Relaxed structures: P6/mmm TiB2(0001) on Cmmm BiTi8O7(010)

6 cells of TiB2(0001) on 2 of BiTi8O7(010), with [11-20] along [001]; the film is strained by −0.5% and −0.8% in the plane and +0.2% along its normal. The learned potential PET-MAD placed the film on the substrate, for up to three pairs of terminations. DFT then relaxed up to 6 Å on each side of the interface, with the rest of the substrate held and the rest of the film rigid, and the same atoms of each slab alone.

The interface (48 B, 4 Bi, 28 O and 56 Ti atoms), relaxed in r2SCAN+rVV10:
136
Lattice="3.0122 0 0 0 15.595 0 0 0 43.2" pbc="T T F"
O 1.508 2.413 7.505
O 1.51 5.392 7.506
O 1.508 10.211 7.505
O 1.51 13.189 7.506
Ti 0.003 1.487 8.318
Ti 0.004 6.32 8.318
Ti 0.003 9.285 8.318
Ti 0.004 14.117 8.318
O 1.508 0.005 8.413
O 1.508 7.803 8.413
Ti 1.509 3.904 8.718
Ti 1.509 11.701 8.718
Ti 1.507 0.005 10.401
Ti 1.507 7.802 10.401
O 1.509 3.905 10.751
O 1.509 11.703 10.751
Ti 0.004 2.479 10.863
Ti 0.005 5.33 10.863
Ti 0.004 10.277 10.863
Ti 0.005 13.127 10.863
O 1.51 1.419 11.765
O 1.511 6.388 11.766
O 1.51 9.216 11.765
O 1.511 14.185 11.766
O 0 0 13.771
Ti 1.506 1.369 13.771
Bi 0 3.899 13.771
Ti 1.506 6.428 13.771
O 0 7.797 13.771
Ti 1.506 9.167 13.771
Bi 0 11.696 13.771
Ti 1.506 14.226 13.771
O 1.506 1.374 15.78
O 1.506 6.423 15.78
O 1.506 9.172 15.78
O 1.506 14.221 15.78
Ti 0 2.465 16.638
Ti 0 5.332 16.638
Ti 0 10.263 16.638
Ti 0 13.13 16.638
O 1.506 3.899 16.738
O 1.506 11.696 16.738
Ti 1.506 0 17.199
Ti 1.506 7.797 17.199
Ti 1.473 3.899 18.728
Ti 1.53 11.697 18.718
O 1.502 -0.001 19.208
O 1.502 7.799 19.208
Ti 2.965 1.447 19.276
Ti 2.964 6.352 19.276
Ti 0.033 9.243 19.276
Ti 0.033 14.15 19.276
O 1.429 2.511 20.124
O 1.428 5.288 20.123
O 1.559 10.319 20.111
O 1.56 13.075 20.11
Ti 1.197 2.577 22.174
O 2.68 3.902 22.183
Ti 1.197 5.228 22.174
Bi 0.034 7.843 22.243
Ti 1.707 10.383 22.157
O 0.217 11.7 22.184
Ti 1.708 13.015 22.156
Bi 0.039 15.554 22.242
Ti 2.269 3.903 24.503
Ti 0.444 11.701 24.465
Ti 2.057 9.097 24.631
Ti 2.056 14.305 24.631
Ti 0.587 1.338 24.66
Ti 0.587 6.468 24.66
B 2.042 10.842 26.142
B 2.042 12.56 26.142
B 2.084 0.44 26.176
B 2.112 2.187 26.184
B 0.619 3.047 26.177
B 0.619 4.759 26.177
B 2.112 5.62 26.184
B 2.084 7.366 26.175
B 0.567 8.233 26.178
B 0.544 9.98 26.156
B 0.544 13.422 26.155
B 0.566 15.168 26.178
Ti 0.582 1.303 27.796
Ti 2.105 3.903 27.802
Ti 0.582 6.503 27.796
Ti 2.072 9.103 27.787
Ti 0.554 11.701 27.788
Ti 2.072 14.298 27.787
B 2.081 0.437 29.404
B 2.081 2.171 29.405
B 0.575 3.036 29.404
B 0.575 4.771 29.405
B 2.081 5.635 29.404
B 2.081 7.37 29.405
B 0.575 8.234 29.404
B 0.575 9.969 29.405
B 2.081 10.833 29.404
B 2.081 12.568 29.405
B 0.575 13.433 29.404
B 0.575 15.167 29.405
Ti 0.575 1.304 31.017
Ti 2.081 3.903 31.017
Ti 0.575 6.503 31.017
Ti 2.081 9.102 31.017
Ti 0.575 11.701 31.017
Ti 2.081 14.3 31.017
B 2.081 0.436 32.619
B 2.081 2.17 32.62
B 0.575 3.035 32.619
B 0.575 4.769 32.62
B 2.081 5.635 32.619
B 2.081 7.368 32.62
B 0.575 8.234 32.619
B 0.575 9.967 32.62
B 2.081 10.833 32.619
B 2.081 12.566 32.62
B 0.575 13.432 32.619
B 0.575 15.166 32.62
Ti 0.574 1.302 34.26
Ti 2.08 3.901 34.26
Ti 0.574 6.5 34.26
Ti 2.08 9.099 34.26
Ti 0.574 11.698 34.26
Ti 2.08 14.298 34.26
B 2.08 0.435 35.767
B 2.078 2.167 35.768
B 0.574 3.035 35.767
B 0.572 4.767 35.768
B 2.08 5.634 35.767
B 2.078 7.366 35.768
B 0.574 8.233 35.767
B 0.572 9.965 35.768
B 2.08 10.832 35.767
B 2.078 12.564 35.768
B 0.574 13.431 35.767
B 0.572 15.163 35.768

The strained slab of P6/mmm TiB2(0001) alone (48 B and 24 Ti atoms), relaxed in r2SCAN+rVV10:
72
Lattice="3.0122 0 0 0 15.595 0 0 0 25.6" pbc="T T F"
Ti 0.541 1.309 7.245
Ti 2.047 3.908 7.245
Ti 0.541 6.507 7.245
Ti 2.047 9.106 7.245
Ti 0.541 11.706 7.245
Ti 2.047 14.305 7.245
B 2.047 0.441 8.786
B 2.047 2.176 8.786
B 0.541 3.041 8.786
B 0.541 4.775 8.786
B 2.047 5.64 8.786
B 2.047 7.375 8.786
B 0.541 8.239 8.786
B 0.541 9.974 8.786
B 2.047 10.838 8.786
B 2.047 12.573 8.786
B 0.541 13.437 8.786
B 0.541 15.172 8.786
Ti 0.541 1.309 10.407
Ti 2.047 3.908 10.407
Ti 0.541 6.507 10.407
Ti 2.047 9.107 10.407
Ti 0.541 11.706 10.407
Ti 2.047 14.305 10.407
B 2.048 0.442 12.022
B 2.047 2.176 12.022
B 0.541 3.041 12.022
B 0.541 4.775 12.022
B 2.048 5.64 12.022
B 2.047 7.375 12.022
B 0.541 8.239 12.022
B 0.541 9.974 12.022
B 2.048 10.838 12.022
B 2.047 12.573 12.022
B 0.541 13.437 12.022
B 0.541 15.172 12.022
Ti 0.541 1.309 13.635
Ti 2.047 3.908 13.635
Ti 0.541 6.507 13.635
Ti 2.047 9.106 13.635
Ti 0.541 11.706 13.635
Ti 2.047 14.305 13.635
B 2.047 0.441 15.237
B 2.047 2.175 15.238
B 0.541 3.04 15.237
B 0.541 4.774 15.238
B 2.047 5.639 15.237
B 2.047 7.373 15.238
B 0.541 8.239 15.237
B 0.541 9.972 15.238
B 2.047 10.838 15.237
B 2.047 12.571 15.238
B 0.541 13.437 15.237
B 0.541 15.17 15.238
Ti 0.54 1.307 16.878
Ti 2.046 3.906 16.878
Ti 0.54 6.505 16.878
Ti 2.046 9.104 16.878
Ti 0.54 11.703 16.878
Ti 2.046 14.302 16.878
B 2.046 0.44 18.384
B 2.045 2.172 18.385
B 0.54 3.039 18.384
B 0.538 4.771 18.385
B 2.046 5.639 18.384
B 2.045 7.371 18.385
B 0.54 8.238 18.384
B 0.538 9.97 18.385
B 2.046 10.837 18.384
B 2.045 12.569 18.385
B 0.54 13.436 18.384
B 0.538 15.168 18.385

The interface (48 B, 4 Bi, 28 O and 56 Ti atoms), relaxed in r2SCAN+rVV10:
136
Lattice="3.0122 0 0 0 15.595 0 0 0 40.96" pbc="T T F"
Bi 0.003 7.787 6.541
Bi 0.003 15.584 6.541
O 3.009 3.889 6.711
O 3.009 11.686 6.711
Ti 1.505 2.537 6.981
Ti 1.502 5.237 6.986
Ti 1.505 10.334 6.981
Ti 1.502 13.034 6.986
O 1.507 2.519 8.874
O 1.505 5.274 8.877
O 1.507 10.316 8.874
O 1.505 13.072 8.877
Ti 3.011 1.414 9.728
Ti 3.012 6.378 9.731
Ti 3.011 9.212 9.728
Ti 3.012 14.175 9.731
O 1.504 -0.001 9.808
O 1.504 7.796 9.808
Ti 1.506 3.896 10.293
Ti 1.506 11.693 10.293
Ti 1.506 0 11.807
Ti 1.506 7.797 11.807
O 1.506 3.899 12.268
O 1.506 11.696 12.268
Ti 0 2.465 12.368
Ti 0 5.332 12.368
Ti 0 10.263 12.368
Ti 0 13.13 12.368
O 1.506 1.374 13.226
O 1.506 6.423 13.226
O 1.506 9.172 13.226
O 1.506 14.221 13.226
O 0 0 15.236
Ti 1.506 1.369 15.236
Bi 0 3.899 15.236
Ti 1.506 6.428 15.236
O 0 7.797 15.236
Ti 1.506 9.167 15.236
Bi 0 11.696 15.236
Ti 1.506 14.226 15.236
O 1.508 1.399 17.218
O 1.508 14.197 17.218
O 1.508 6.463 17.251
O 1.508 9.133 17.251
Ti 0.003 2.503 18.093
Ti 0.003 5.374 18.083
Ti 0.003 10.222 18.083
Ti 0.003 13.093 18.093
O 1.509 3.938 18.185
O 1.509 11.658 18.185
Ti 1.509 0 18.587
Ti 1.509 7.799 18.719
Ti 1.509 3.964 20.167
Ti 1.509 11.631 20.167
O 1.51 0 20.576
Ti 0.004 1.429 20.704
Ti 0.004 14.165 20.703
Ti 0.004 6.386 20.768
Ti 0.004 9.21 20.768
O 1.51 7.798 20.907
O 1.51 2.578 21.471
O 1.51 13.017 21.47
O 1.51 5.267 21.709
O 1.51 10.329 21.71
Ti 1.511 7.796 23.205
Ti 0.005 5.184 23.294
Ti 0.005 10.408 23.295
Ti 1.511 2.478 23.372
Ti 1.511 13.114 23.372
Ti 0.005 -0.001 23.489
B 1.511 6.067 24.838
B 0.005 6.932 24.835
B 0.005 8.66 24.835
B 1.511 9.525 24.838
B 0.005 3.46 24.886
B 1.511 4.322 24.87
B 1.511 11.27 24.87
B 0.005 12.133 24.886
B 1.511 0.863 24.988
B 0.005 1.726 24.975
B 0.005 13.866 24.975
B 1.511 14.729 24.988
Ti 1.511 2.617 26.536
Ti 0.005 5.204 26.5
Ti 1.511 7.796 26.49
Ti 0.005 10.388 26.5
Ti 1.511 12.975 26.536
Ti 0.005 -0.001 26.571
B 1.511 0.866 28.135
B 0.005 1.73 28.134
B 0.005 3.465 28.135
B 1.511 4.33 28.134
B 1.511 6.064 28.135
B 0.005 6.929 28.134
B 0.005 8.664 28.135
B 1.511 9.528 28.134
B 1.511 11.263 28.135
B 0.005 12.127 28.134
B 0.005 13.862 28.135
B 1.511 14.726 28.134
Ti 0.005 -0.001 29.747
Ti 1.511 2.598 29.747
Ti 0.005 5.197 29.747
Ti 1.511 7.796 29.747
Ti 0.005 10.395 29.747
Ti 1.511 12.994 29.747
B 0.005 1.73 31.349
B 1.511 4.329 31.349
B 0.005 6.928 31.349
B 1.511 9.527 31.349
B 0.005 12.127 31.349
B 1.511 14.726 31.349
B 1.511 0.864 31.35
B 0.004 3.463 31.35
B 1.511 6.063 31.35
B 0.004 8.662 31.35
B 1.511 11.261 31.35
B 0.004 13.86 31.35
Ti 1.509 2.595 32.99
Ti 0.003 5.195 32.99
Ti 1.509 7.794 32.99
Ti 0.003 10.393 32.99
Ti 1.509 12.992 32.99
Ti 0.003 15.591 32.99
B 1.508 0.862 34.498
B 0.004 1.729 34.497
B 0.002 3.461 34.498
B 1.51 4.328 34.497
B 1.508 6.06 34.498
B 0.004 6.927 34.497
B 0.002 8.659 34.498
B 1.51 9.527 34.497
B 1.508 11.259 34.498
B 0.004 12.126 34.497
B 0.002 13.858 34.498
B 1.51 14.725 34.497

The interface (48 B, 4 Bi, 28 O and 56 Ti atoms), relaxed in r2SCAN+rVV10:
136
Lattice="3.0122 0 0 0 15.595 0 0 0 43.2" pbc="T T F"
O 1.508 2.413 7.456
O 1.51 5.392 7.456
O 1.508 10.211 7.456
O 1.51 13.189 7.456
Ti 0.003 1.487 8.269
Ti 0.004 6.32 8.269
Ti 0.003 9.285 8.269
Ti 0.004 14.117 8.269
O 1.508 0.005 8.364
O 1.508 7.803 8.364
Ti 1.509 3.904 8.668
Ti 1.509 11.701 8.668
Ti 1.507 0.005 10.351
Ti 1.507 7.802 10.351
O 1.509 3.905 10.701
O 1.509 11.703 10.701
Ti 0.004 2.479 10.814
Ti 0.005 5.33 10.814
Ti 0.004 10.277 10.814
Ti 0.005 13.127 10.814
O 1.51 1.419 11.715
O 1.511 6.388 11.717
O 1.51 9.216 11.715
O 1.511 14.185 11.717
O 0 0 13.721
Ti 1.506 1.369 13.721
Bi 0 3.899 13.721
Ti 1.506 6.428 13.721
O 0 7.797 13.721
Ti 1.506 9.167 13.721
Bi 0 11.696 13.721
Ti 1.506 14.226 13.721
O 1.506 1.374 15.731
O 1.506 6.423 15.731
O 1.506 9.172 15.731
O 1.506 14.221 15.731
Ti 0 2.465 16.589
Ti 0 5.332 16.589
Ti 0 10.263 16.589
Ti 0 13.13 16.589
O 1.506 3.899 16.689
O 1.506 11.696 16.689
Ti 1.506 0 17.15
Ti 1.506 7.797 17.15
Ti 1.506 3.906 18.716
Ti 1.506 11.689 18.716
O 1.506 0 19.116
O 1.506 7.797 19.072
Ti 0 1.447 19.236
Ti 0 6.331 19.241
Ti 0 9.264 19.241
Ti 0 14.148 19.236
O 1.506 5.316 20.023
O 1.506 10.279 20.023
O 1.506 2.495 20.092
O 1.506 13.1 20.092
Bi 0 7.798 21.904
Bi 0 0.001 22.006
O 0 3.83 22.063
O 0 11.766 22.064
Ti 1.506 2.634 22.253
Ti 1.506 12.962 22.253
Ti 1.506 5.192 22.974
Ti 1.506 10.405 22.974
B 0 0.904 24.459
B 1.506 1.778 24.495
B 1.506 3.508 24.537
B 1.506 12.089 24.537
B 1.506 13.819 24.495
B 0 14.693 24.459
B 0 6.09 24.618
B 1.506 6.931 24.626
B 1.506 8.666 24.626
B 0 9.508 24.618
B 0 4.386 24.655
B 0 11.211 24.655
Ti 1.506 0.001 26.056
Ti 0 2.611 26.144
Ti 0 12.986 26.144
Ti 1.506 5.204 26.206
Ti 0 7.799 26.177
Ti 1.506 10.393 26.206
B 0 0.865 27.73
B 1.506 1.727 27.746
B 1.506 13.871 27.746
B 0 14.733 27.73
B 1.506 3.46 27.767
B 0 4.328 27.785
B 0 6.067 27.787
B 1.506 6.933 27.79
B 1.506 8.664 27.79
B 0 9.531 27.787
B 0 11.27 27.785
B 1.506 12.137 27.767
Ti 1.506 0.001 29.375
Ti 0 2.6 29.375
Ti 1.506 5.2 29.375
Ti 0 7.799 29.375
Ti 1.506 10.398 29.375
Ti 0 12.997 29.375
B 0 0.869 30.988
B 1.507 1.733 30.988
B 1.506 3.468 30.988
B 0.001 4.332 30.988
B 0 6.067 30.988
B 1.507 6.931 30.988
B 1.506 8.666 30.988
B 0.001 9.531 30.988
B 0 11.265 30.988
B 1.507 12.13 30.988
B 1.506 13.864 30.988
B 0.001 14.729 30.988
Ti 1.506 0.001 32.583
Ti 3.012 2.6 32.583
Ti 1.506 5.199 32.583
Ti 3.012 7.799 32.583
Ti 1.506 10.398 32.583
Ti 3.012 12.997 32.583
B 3.01 0.867 34.214
B 1.504 1.733 34.213
B 1.504 3.467 34.214
B 3.01 4.332 34.213
B 3.01 6.066 34.214
B 1.504 6.931 34.213
B 1.504 8.665 34.214
B 3.01 9.53 34.213
B 3.01 11.264 34.214
B 1.504 12.129 34.213
B 1.504 13.863 34.214
B 3.01 14.728 34.213
Ti 1.504 0.001 35.794
Ti 3.01 2.6 35.794
Ti 1.504 5.199 35.794
Ti 3.01 7.799 35.794
Ti 1.504 10.398 35.794
Ti 3.01 12.997 35.794

The strained slab of P6/mmm TiB2(0001) alone (48 B and 24 Ti atoms), relaxed in r2SCAN+rVV10:
72
Lattice="3.0122 0 0 0 15.595 0 0 0 25.6" pbc="T T F"
B 0.002 0.87 7.198
B 1.509 1.736 7.198
B 1.508 3.469 7.198
B 0.003 4.335 7.198
B 0.002 6.068 7.198
B 1.509 6.935 7.198
B 1.508 8.667 7.198
B 0.003 9.534 7.198
B 0.003 11.266 7.198
B 1.509 12.133 7.198
B 1.508 13.865 7.198
B 0.003 14.732 7.198
Ti 1.509 0.003 8.697
Ti 0.003 2.603 8.697
Ti 1.509 5.202 8.698
Ti 0.003 7.801 8.697
Ti 1.509 10.4 8.698
Ti 0.003 12.999 8.697
B 0.003 0.871 10.351
B 1.509 1.735 10.351
B 1.509 3.47 10.351
B 0.003 4.335 10.351
B 0.003 6.069 10.352
B 1.509 6.934 10.351
B 1.509 8.668 10.351
B 0.003 9.533 10.351
B 0.003 11.268 10.351
B 1.509 12.132 10.351
B 1.509 13.867 10.351
B 0.003 14.731 10.351
Ti 1.509 0.004 11.966
Ti 0.003 2.603 11.966
Ti 1.509 5.202 11.966
Ti 0.003 7.801 11.966
Ti 1.509 10.4 11.966
Ti 0.003 13 11.966
B 0.003 0.871 13.579
B 1.509 1.736 13.579
B 1.509 3.47 13.579
B 0.003 4.335 13.579
B 0.003 6.069 13.579
B 1.509 6.934 13.579
B 1.509 8.669 13.579
B 0.003 9.533 13.579
B 0.003 11.268 13.579
B 1.509 12.132 13.579
B 1.509 13.867 13.579
B 0.003 14.731 13.579
Ti 1.508 0.004 15.174
Ti 0.002 2.603 15.174
Ti 1.508 5.202 15.174
Ti 0.002 7.801 15.174
Ti 1.508 10.4 15.174
Ti 0.002 12.999 15.174
B 0 0.87 16.805
B 1.506 1.735 16.804
B 1.507 3.469 16.805
B 0 4.334 16.804
B 0 6.068 16.805
B 1.506 6.933 16.804
B 1.507 8.667 16.805
B 0 9.533 16.804
B 0 11.267 16.805
B 1.506 12.132 16.804
B 1.507 13.866 16.805
B 0 14.731 16.804
Ti 1.506 0.004 18.385
Ti 0 2.603 18.385
Ti 1.506 5.202 18.385
Ti 0 7.801 18.385
Ti 1.506 10.4 18.385
Ti 0 12.999 18.385
